Relaxed structures: R3m InGaZnO4(11-20) on P2/c ScTaO4(010)

2 cells of InGaZnO4(11-20) on 4 of ScTaO4(010), with [2-201] along [100]; the film is strained by +2.6% and −2.7% in the plane and +0.6% along its normal. The learned potential PET-MAD placed the film on the substrate, for up to three pairs of terminations. DFT then relaxed up to 6 Å on each side of the interface, with the rest of the substrate held and the rest of the film rigid, and the same atoms of each slab alone.

The interface (22 Ga, 22 In, 216 O, 32 Sc, 32 Ta and 22 Zn atoms), relaxed in r2SCAN+rVV10:
346
Lattice="-9.6067 0 0 4.5436 -10.2136 0 0 0 53.76" pbc="T T F"
O -1.502 -9.934 6.918
O 3.301 -9.934 6.918
O -3.771 -7.927 6.917
O 1.032 -7.927 6.917
O -6.176 -4.827 6.918
O -1.372 -4.827 6.918
O -3.641 -2.82 6.917
O 1.162 -2.82 6.917
Sc -4.973 -6.376 7.527
Sc -0.17 -6.376 7.527
Sc -4.843 -1.269 7.527
Sc -0.04 -1.269 7.527
Ta -2.639 -8.932 8.005
Ta 2.165 -8.932 8.005
Ta -7.312 -3.825 8.005
Ta -2.509 -3.825 8.005
O -1.52 -7.384 8.537
O 3.283 -7.384 8.537
O -3.623 -5.371 8.541
O 1.181 -5.371 8.541
O -6.194 -2.278 8.537
O -1.39 -2.278 8.537
O -8.296 -0.264 8.541
O -3.493 -0.264 8.541
O -1.594 -9.922 9.691
O 3.21 -9.922 9.691
O -3.674 -7.945 9.688
O 1.13 -7.945 9.688
O -6.267 -4.815 9.691
O -1.464 -4.815 9.691
O -3.544 -2.838 9.688
O 1.26 -2.838 9.688
Ta -2.564 -6.382 10.149
Ta 2.239 -6.382 10.149
Ta -7.237 -1.275 10.149
Ta -2.434 -1.275 10.149
Sc -5.03 -8.938 10.908
Sc -0.227 -8.938 10.908
Sc -4.9 -3.831 10.908
Sc -0.097 -3.831 10.908
O -6.124 -7.19 11.305
O -1.321 -7.19 11.305
O -3.81 -5.577 11.306
O 0.993 -5.577 11.306
O -5.994 -2.083 11.305
O -1.191 -2.083 11.305
O -8.484 -0.47 11.306
O -3.68 -0.47 11.306
O -1.382 -9.732 12.583
O 3.421 -9.732 12.583
O -3.876 -8.142 12.583
O 0.928 -8.142 12.583
O -6.056 -4.625 12.583
O -1.252 -4.625 12.583
O -3.746 -3.035 12.583
O 1.058 -3.035 12.583
Sc -4.966 -6.383 12.938
Sc -0.162 -6.383 12.938
Sc -4.836 -1.277 12.938
Sc -0.033 -1.277 12.938
Ta -2.629 -8.937 13.763
Ta 2.174 -8.937 13.763
Ta -7.302 -3.83 13.763
Ta -2.499 -3.83 13.763
O -1.541 -7.333 14.171
O 3.263 -7.333 14.171
O -3.587 -5.434 14.171
O 1.216 -5.434 14.171
O -6.214 -2.226 14.171
O -1.411 -2.226 14.171
O -8.261 -0.328 14.171
O -3.458 -0.328 14.171
O -1.605 -9.886 15.368
O 3.198 -9.886 15.368
O -3.652 -7.988 15.368
O 1.151 -7.988 15.368
O -6.279 -4.779 15.368
O -1.476 -4.779 15.368
O -3.522 -2.881 15.368
O 1.281 -2.881 15.368
Ta -2.564 -6.383 15.777
Ta 2.239 -6.383 15.777
Ta -7.237 -1.277 15.777
Ta -2.434 -1.277 15.777
Sc -5.031 -8.937 16.602
Sc -0.227 -8.937 16.602
Sc -4.901 -3.83 16.602
Sc -0.097 -3.83 16.602
O -6.121 -7.178 16.957
O -1.317 -7.178 16.957
O -3.811 -5.589 16.957
O 0.993 -5.589 16.957
O -5.991 -2.072 16.957
O -1.187 -2.072 16.957
O -8.484 -0.482 16.957
O -3.681 -0.482 16.957
O -1.382 -9.732 18.258
O 3.421 -9.732 18.258
O -3.876 -8.142 18.258
O 0.928 -8.142 18.258
O -6.056 -4.625 18.258
O -1.252 -4.625 18.258
O -3.746 -3.035 18.258
O 1.058 -3.035 18.258
Sc -4.966 -6.383 18.613
Sc -0.162 -6.383 18.613
Sc -4.836 -1.277 18.613
Sc -0.033 -1.277 18.613
Ta -2.629 -8.937 19.438
Ta 2.174 -8.937 19.438
Ta -7.302 -3.83 19.438
Ta -2.499 -3.83 19.438
O -1.541 -7.333 19.847
O 3.263 -7.333 19.847
O -3.587 -5.434 19.847
O 1.216 -5.434 19.847
O -6.214 -2.226 19.847
O -1.411 -2.226 19.847
O -8.261 -0.328 19.847
O -3.458 -0.328 19.847
O -1.605 -9.886 21.044
O 3.198 -9.886 21.044
O -3.652 -7.988 21.044
O 1.151 -7.988 21.044
O -6.279 -4.779 21.044
O -1.476 -4.779 21.044
O -3.522 -2.881 21.044
O 1.281 -2.881 21.044
Ta -2.564 -6.383 21.452
Ta 2.239 -6.383 21.452
Ta -7.237 -1.277 21.452
Ta -2.434 -1.277 21.452
Sc -5.031 -8.937 22.277
Sc -0.227 -8.937 22.277
Sc -4.901 -3.83 22.277
Sc -0.097 -3.83 22.277
O -6.121 -7.178 22.632
O -1.317 -7.178 22.632
O -3.811 -5.589 22.632
O 0.993 -5.589 22.632
O -5.991 -2.072 22.632
O -1.187 -2.072 22.632
O -8.484 -0.482 22.632
O -3.681 -0.482 22.632
O 3.417 -9.751 23.887
O 0.929 -8.131 23.9
O -6.057 -4.615 23.949
O -1.26 -4.635 23.911
O 1.046 -3.03 23.924
O -1.386 -9.724 23.966
O -3.888 -8.153 23.968
O -3.748 -3.047 23.965
Sc -4.955 -6.365 24.275
Sc -0.154 -6.38 24.289
Sc -4.867 -1.297 24.287
Sc -0.025 -1.275 24.281
Ta 2.2 -8.915 25.047
Ta -2.64 -8.943 25.148
Ta -2.463 -3.851 25.122
Ta -7.334 -3.82 25.113
O -6.327 -7.34 25.472
O -1.556 -7.322 25.469
O -3.591 -5.436 25.548
O 1.247 -5.449 25.488
O -6.224 -2.237 25.535
O -1.44 -2.212 25.479
O -8.243 -0.35 25.482
O -3.51 -0.281 25.516
O 3.197 -9.884 26.64
O 1.186 -7.982 26.659
O -6.272 -4.778 26.739
O -1.406 -4.739 26.706
O 1.245 -2.927 26.749
O -1.612 -9.908 26.805
O -3.645 -7.969 26.821
O -3.565 -2.893 26.767
Ta -2.504 -1.28 27.042
Ta 2.278 -6.392 27.134
Ta -2.507 -6.345 27.11
Ta -7.301 -1.298 27.175
Sc -0.073 -8.99 27.771
Sc -5.156 -8.975 27.878
Sc -4.975 -3.884 27.917
O -1.206 -7.243 28.095
O -8.589 -0.455 28.144
O -6.117 -7.197 28.232
Sc -0.043 -3.74 28.215
O 1.024 -5.644 28.342
O -1.253 -2.017 28.307
O -3.535 -0.416 28.307
O -3.478 -5.324 28.396
O -6.167 -2.25 28.396
O -1.341 -4.415 29.784
O 3.633 -9.33 29.94
O 0.35 -8.51 29.857
In -0.204 -6.372 29.905
O 1.032 -3.454 29.938
O -5.221 -4.491 29.99
Ga -3.213 -4.295 30.098
Zn -6.722 -3.216 30.13
In -1.547 -1.149 30.177
O -2.892 -9.968 30.329
O -3.365 -2.451 30.395
Ga -1.315 -9.105 30.526
O -2.021 -7.412 30.504
Zn -4.307 -8.766 30.732
In 2.084 -8.624 31.62
Zn -5.531 -5.747 31.636
O 2.297 -6.574 31.668
In -0.151 -3.698 31.705
Ga -4.387 -1.541 31.728
O -0.05 -1.527 31.724
O -6.232 -2.268 31.756
O -2.689 -0.478 31.821
O -4.286 -7.32 31.947
O -0.456 -5.801 31.935
O -3.119 -4.895 31.874
Zn -7.716 -0.955 31.857
O -0.662 -10.048 31.955
Ga -2.44 -6.578 32.032
O -2.982 -9.936 33.423
O 3.448 -9.143 33.426
O 0.738 -8.299 33.421
In 1.043 -6.166 33.415
O -5.25 -4.781 33.43
O 1.224 -3.993 33.409
O -1.549 -3.233 33.395
Ga -1.056 -9.105 33.491
Ga -3.408 -3.962 33.463
Zn -6.533 -3.301 33.464
O -4.119 -2.241 33.473
In -1.329 -1.069 33.453
Zn -4.342 -8.488 33.587
O -1.928 -7.458 33.56
O -0.76 -9.903 35.116
In 2.102 -8.735 35.116
O -4.086 -7.321 35.114
O 2.35 -6.582 35.116
Ga -2.255 -6.516 35.115
Zn -5.412 -5.827 35.115
O -0.42 -5.767 35.117
O -3.031 -4.796 35.116
In -0.169 -3.628 35.116
O -6.358 -2.215 35.114
O 0.079 -1.475 35.116
Ga -4.527 -1.409 35.115
Zn -7.684 -0.72 35.115
O -2.692 -0.66 35.117
O -2.95 -9.875 36.779
Ga -1.119 -9.069 36.78
O 3.486 -9.136 36.781
Zn -4.276 -8.38 36.78
O 0.716 -8.321 36.782
O -1.896 -7.35 36.781
In 0.967 -6.182 36.781
O -5.222 -4.768 36.779
Ga -3.391 -3.963 36.78
O 1.214 -4.029 36.781
Zn -6.548 -3.273 36.78
O -1.556 -3.214 36.782
O -4.167 -2.243 36.781
In -1.305 -1.075 36.781
O -0.76 -9.903 38.445
In 2.102 -8.735 38.446
O -4.086 -7.321 38.444
O 2.35 -6.582 38.445
Ga -2.255 -6.516 38.445
Zn -5.412 -5.827 38.444
O -0.42 -5.767 38.447
O -3.031 -4.796 38.445
In -0.169 -3.628 38.446
O -6.358 -2.215 38.444
O 0.079 -1.475 38.445
Ga -4.527 -1.409 38.445
Zn -7.684 -0.72 38.444
O -2.692 -0.66 38.447
O -2.95 -9.875 40.109
Ga -1.119 -9.069 40.11
O 3.486 -9.136 40.11
Zn -4.276 -8.38 40.109
O 0.716 -8.321 40.112
O -1.896 -7.35 40.11
In 0.967 -6.182 40.11
O -5.222 -4.768 40.109
Ga -3.391 -3.963 40.11
O 1.214 -4.029 40.11
Zn -6.548 -3.273 40.109
O -1.556 -3.214 40.112
O -4.167 -2.243 40.11
In -1.305 -1.075 40.11
O -0.76 -9.903 41.775
In 2.102 -8.735 41.775
O -4.086 -7.321 41.773
O 2.35 -6.582 41.775
Ga -2.255 -6.516 41.775
Zn -5.412 -5.827 41.774
O -0.42 -5.767 41.777
O -3.031 -4.796 41.775
In -0.169 -3.628 41.775
O -6.358 -2.215 41.773
O 0.079 -1.475 41.775
Ga -4.527 -1.409 41.775
Zn -7.684 -0.72 41.774
O -2.692 -0.66 41.777
Ga -1.111 -9.057 43.407
O 3.506 -9.098 43.44
Zn -4.247 -8.406 43.415
O 0.717 -8.283 43.444
O -1.987 -7.395 43.429
In 1.036 -6.144 43.414
Ga -3.383 -3.95 43.407
O 1.234 -3.991 43.44
Zn -6.519 -3.299 43.415
O -1.555 -3.176 43.444
O -4.258 -2.288 43.429
In -1.235 -1.037 43.414
O -2.975 -9.933 43.469
O -5.246 -4.826 43.469
O -0.473 -5.711 44.871
O -2.745 -0.604 44.871
O -0.787 -9.917 45.023
O -3.059 -4.81 45.023
Ga -2.297 -6.51 45.1
Ga -4.569 -1.403 45.1
In 2.099 -8.742 45.174
O -4.091 -7.411 45.196
O 2.339 -6.623 45.188
Zn -5.37 -5.896 45.171
In -0.173 -3.636 45.174
O -6.363 -2.304 45.196
O 0.067 -1.516 45.188
Zn -7.642 -0.789 45.171
Zn -4.394 -8.857 46.482
Zn -6.665 -3.751 46.482
Ga -1.183 -8.897 46.587
In 0.579 -6.348 46.611
Ga -3.455 -3.79 46.587
In -1.693 -1.242 46.611
O 3.454 -9.469 46.747
O -1.637 -7.095 46.729
O 1.182 -4.362 46.747
O -3.909 -1.988 46.729
O -2.781 -9.809 46.795
O 0.635 -8.425 46.846
O -5.053 -4.702 46.795
O -1.637 -3.318 46.846

The strained slab of R3m InGaZnO4(11-20) alone (22 Ga, 22 In, 88 O and 22 Zn atoms), relaxed in r2SCAN+rVV10:
154
Lattice="-9.6067 0 0 4.5436 -10.2136 0 0 0 30.24" pbc="T T F"
O 0.636 -8.422 6.73
O -1.635 -3.315 6.73
O -2.78 -9.805 6.771
O 3.453 -9.465 6.821
O -1.642 -7.104 6.846
O -5.052 -4.698 6.771
O 1.181 -4.358 6.821
O -3.913 -1.997 6.846
Ga -1.18 -8.898 6.981
In 0.579 -6.343 6.962
Ga -3.452 -3.791 6.981
In -1.693 -1.237 6.962
Zn -4.395 -8.853 7.09
Zn -6.666 -3.746 7.09
In 2.097 -8.739 8.397
O -4.096 -7.407 8.375
O 2.334 -6.618 8.374
Zn -5.379 -5.893 8.395
In -0.175 -3.632 8.397
O -6.368 -2.3 8.375
O 0.062 -1.512 8.374
Zn -7.651 -0.787 8.394
O -0.786 -9.916 8.546
Ga -2.298 -6.508 8.467
O -3.058 -4.809 8.546
Ga -4.57 -1.402 8.467
O -0.472 -5.713 8.694
O -2.744 -0.607 8.694
O -2.974 -9.928 10.094
O 3.501 -9.096 10.123
O 0.717 -8.283 10.121
O -1.984 -7.391 10.137
O -5.246 -4.821 10.094
O 1.229 -3.989 10.123
O -1.554 -3.176 10.121
O -4.255 -2.284 10.137
Ga -1.113 -9.054 10.159
Zn -4.257 -8.407 10.151
In 1.036 -6.142 10.155
Ga -3.385 -3.947 10.159
Zn -6.528 -3.3 10.151
In -1.236 -1.035 10.154
O -0.761 -9.901 11.791
In 2.102 -8.733 11.791
O -4.087 -7.319 11.789
O 2.35 -6.58 11.791
Ga -2.256 -6.514 11.79
Zn -5.413 -5.825 11.79
O -0.421 -5.765 11.792
O -3.032 -4.794 11.791
In -0.17 -3.626 11.791
O -6.358 -2.213 11.789
O 0.078 -1.473 11.791
Ga -4.528 -1.407 11.79
Zn -7.685 -0.718 11.79
O -2.693 -0.658 11.792
O -2.951 -9.873 13.454
Ga -1.12 -9.068 13.455
O 3.485 -9.134 13.456
Zn -4.277 -8.378 13.455
O 0.715 -8.319 13.457
O -1.896 -7.348 13.456
In 0.966 -6.18 13.456
O -5.223 -4.766 13.454
Ga -3.392 -3.961 13.455
O 1.214 -4.027 13.456
Zn -6.549 -3.271 13.455
O -1.557 -3.212 13.457
O -4.168 -2.241 13.456
In -1.306 -1.073 13.456
O -0.761 -9.901 15.12
In 2.102 -8.733 15.121
O -4.087 -7.319 15.119
O 2.35 -6.58 15.12
Ga -2.256 -6.514 15.12
Zn -5.413 -5.825 15.119
O -0.421 -5.765 15.122
O -3.032 -4.794 15.12
In -0.17 -3.626 15.121
O -6.358 -2.213 15.119
O 0.078 -1.473 15.12
Ga -4.528 -1.407 15.12
Zn -7.685 -0.718 15.119
O -2.693 -0.658 15.122
O -2.951 -9.873 16.784
Ga -1.12 -9.068 16.785
O 3.485 -9.134 16.785
Zn -4.277 -8.378 16.784
O 0.715 -8.319 16.787
O -1.896 -7.348 16.785
In 0.966 -6.18 16.785
O -5.223 -4.766 16.784
Ga -3.392 -3.961 16.785
O 1.214 -4.027 16.785
Zn -6.549 -3.271 16.784
O -1.557 -3.212 16.787
O -4.168 -2.241 16.785
In -1.306 -1.073 16.785
O -0.761 -9.901 18.45
O -4.087 -7.319 18.449
O 2.35 -6.58 18.45
Ga -2.256 -6.514 18.45
Zn -5.413 -5.825 18.449
O -3.032 -4.794 18.45
O -6.358 -2.213 18.449
O 0.078 -1.473 18.45
Ga -4.528 -1.407 18.45
Zn -7.685 -0.718 18.449
In 2.102 -8.733 18.45
O -0.421 -5.765 18.452
In -0.17 -3.626 18.45
O -2.693 -0.658 18.452
O -2.975 -9.931 20.144
Ga -1.112 -9.055 20.082
O 3.505 -9.096 20.115
Zn -4.248 -8.404 20.09
O 0.716 -8.281 20.119
O -1.987 -7.393 20.105
In 1.036 -6.142 20.089
O -5.247 -4.824 20.144
O 1.234 -3.989 20.115
Ga -3.384 -3.948 20.082
Zn -6.52 -3.297 20.09
O -1.556 -3.174 20.119
O -4.259 -2.286 20.105
In -1.236 -1.035 20.089
O -0.474 -5.709 21.546
O -2.746 -0.603 21.546
O -0.788 -9.915 21.698
O -3.06 -4.808 21.698
In 2.098 -8.741 21.849
Ga -2.298 -6.508 21.775
Zn -5.371 -5.894 21.846
In -0.174 -3.634 21.849
Ga -4.57 -1.401 21.775
Zn -7.643 -0.787 21.846
O -4.092 -7.409 21.871
O 2.338 -6.621 21.863
O -6.364 -2.303 21.871
O 0.066 -1.514 21.863
Zn -4.394 -8.856 23.157
Zn -6.666 -3.749 23.157
Ga -1.184 -8.895 23.262
In 0.578 -6.347 23.286
Ga -3.455 -3.788 23.262
In -1.694 -1.24 23.286
O 3.453 -9.467 23.422
O -1.638 -7.093 23.404
O 1.181 -4.36 23.422
O -3.91 -1.986 23.404
O -2.782 -9.807 23.471
O 0.634 -8.423 23.521
O -5.054 -4.701 23.471
O -1.637 -3.316 23.521
